Relaxed point defects in Zn3SeS2 (Cc)

Each is one defect in a periodic cell, named by the atoms that it adds and removes. Nearby atoms may have rearranged, and its site needn't be the most stable one. Unless it was free, the lattice is the bulk crystal's, which may come from another functional.

One interstitial H atom (HS16Se8Zn24, charge +1), relaxed in r2SCAN:
49
Lattice="-5.5905 5.8137 6.3254 -5.5905 -5.8137 6.3254 7.8352 5.8137 6.3275" pbc="T T T"
Zn -1.133 -0.988 3.145
Zn -1.16 2.82 3.102
S -2.197 0.939 3.949
S 1.034 2.639 4.123
Zn -5.592 -4.864 6.325
Zn -2.235 1.002 6.264
Zn -5.492 2.981 6.328
Zn -5.53 -1.031 6.401
Zn -2.142 4.768 6.413
Zn 1.215 2.948 6.516
Zn 4.555 4.78 6.46
S -3.28 -0.951 7.079
S -3.29 2.883 7.145
S 0.07 4.849 7.149
S 6.782 4.843 7.138
Se 0.043 0.941 7.178
S 3.434 2.871 7.163
Zn -2.997 -0.368 9.235
Zn 3.477 2.826 9.512
Zn -3.244 2.89 9.489
Zn 0.018 4.841 9.497
Zn -3.191 6.723 9.533
Zn 0.123 8.619 9.477
Zn -6.631 1.04 9.551
Zn 0.141 1.051 9.612
Zn 3.414 6.852 9.574
H -3.938 -2.069 9.974
Se -7.748 -0.985 10.307
Se -1.008 -1.004 10.333
S -4.411 1.01 10.315
S 2.339 0.957 10.315
S -7.756 2.922 10.318
S -1.05 2.929 10.306
Se -4.429 4.813 10.324
Se 2.313 4.812 10.303
S -1.028 6.771 10.315
S 2.303 8.751 10.313
Zn -4.45 0.952 12.679
Zn -7.691 2.968 12.655
Zn -1.013 2.983 12.651
Zn -1.111 6.768 12.659
Zn -4.355 4.753 12.758
Se -8.872 0.992 13.458
Se -2.161 0.995 13.469
S -5.513 2.868 13.473
S 1.194 2.876 13.45
S -2.15 4.845 13.474
Se 1.195 6.804 13.462
Zn -2.223 4.84 15.815

One interstitial H atom (HS16Se8Zn24, charge -1), loosely relaxed in r2SCAN:
49
Lattice="-5.5905 5.8137 6.3254 -5.5905 -5.8137 6.3254 7.8352 5.8137 6.3275" pbc="T T T"
Zn -1.025 -0.935 3.19
S 1.202 2.977 3.95
S -2.125 0.998 3.962
Zn -5.547 -4.821 6.348
Zn -2.242 1.034 6.302
Zn 1.263 3.037 6.289
Zn -2.095 4.809 6.333
Zn -5.468 -1.001 6.38
Zn -5.438 3.017 6.367
Zn 4.599 4.826 6.403
S -3.248 -0.927 7.106
Se 0.051 1.105 7.084
S 3.463 2.922 7.119
S 0.115 4.893 7.109
S -3.253 2.95 7.171
S 6.815 4.882 7.156
Zn -6.621 -2.877 9.516
Zn -3.327 -0.928 9.456
Zn 0.143 1.081 9.522
Zn -3.256 2.929 9.524
Zn 3.503 2.874 9.47
Zn 0.011 4.903 9.458
Zn -6.629 1.003 9.599
Zn -3.253 6.846 9.6
Zn 3.507 6.878 9.561
S -1.005 6.854 10.248
Se -7.877 -0.952 10.257
Se -1.041 -0.931 10.298
S -4.381 0.995 10.262
S 2.332 1.075 10.348
S -7.733 2.96 10.28
S -1.022 2.97 10.265
Se 2.328 4.862 10.267
Se -4.377 4.871 10.443
S 2.341 8.691 10.375
Zn -4.432 0.99 12.597
Zn -7.734 2.982 12.621
Zn -0.909 3.002 12.596
Zn -1.017 6.857 12.575
Zn -4.304 4.807 13.148
S -1.945 4.902 13.336
Se -2.129 1.047 13.447
S -5.557 2.832 13.405
Se -8.848 0.991 13.481
S 1.255 2.917 13.48
Se 1.251 6.839 13.479
H -4.236 4.813 14.911
Zn -2.68 4.874 15.6
Zn -5.417 2.927 15.756

One interstitial H atom (HS16Se8Zn24, atomic moments summing to 0.6 μB), relaxed in r2SCAN:
49
Lattice="-5.5905 5.8137 6.3254 -5.5905 -5.8137 6.3254 7.8352 5.8137 6.3275" pbc="T T T"
Zn -1.12 -0.966 3.162
Zn -1.041 2.847 3.197
S -2.182 0.954 3.975
S 1.17 2.94 3.98
Zn -2.234 0.957 6.313
Zn -5.508 2.974 6.33
Zn 1.255 2.955 6.312
Zn -5.505 -1.042 6.409
Zn 4.57 4.769 6.411
Zn -2.129 4.774 6.532
S -3.285 -0.962 7.135
Se 0.07 0.987 7.138
S -3.313 2.848 7.145
S 6.784 4.849 7.145
S 0.158 4.857 7.087
S 3.432 2.88 7.162
H -1.961 4.858 8.498
Zn -0.096 4.856 9.436
Zn -3.366 -0.962 9.482
Zn -3.256 2.819 9.496
Zn 3.438 2.852 9.516
Zn 0.108 8.65 9.5
Zn -6.638 1.033 9.598
Zn 0.103 1.039 9.571
Zn 3.43 6.836 9.585
Zn -3.266 6.869 9.576
Se -1.055 -0.984 10.298
S -4.415 0.96 10.303
S 2.306 0.966 10.317
S -7.778 2.943 10.31
S -1.056 2.912 10.327
Se -4.403 4.827 10.304
Se 2.255 4.829 10.307
S -1.055 6.804 10.33
S 2.302 8.747 10.313
Se -7.763 -0.984 10.37
Zn -4.436 1.004 12.633
Zn -7.716 2.997 12.65
Zn 2.213 0.975 12.658
Zn -1.008 2.99 12.673
Zn -4.37 4.774 12.742
Zn -1.11 6.777 12.674
Se -8.902 1.026 13.46
Se -2.148 0.991 13.473
S -5.523 2.888 13.477
S 1.179 2.893 13.498
S -2.159 4.852 13.489
Se 1.187 6.793 13.487
Zn -2.215 4.854 15.842
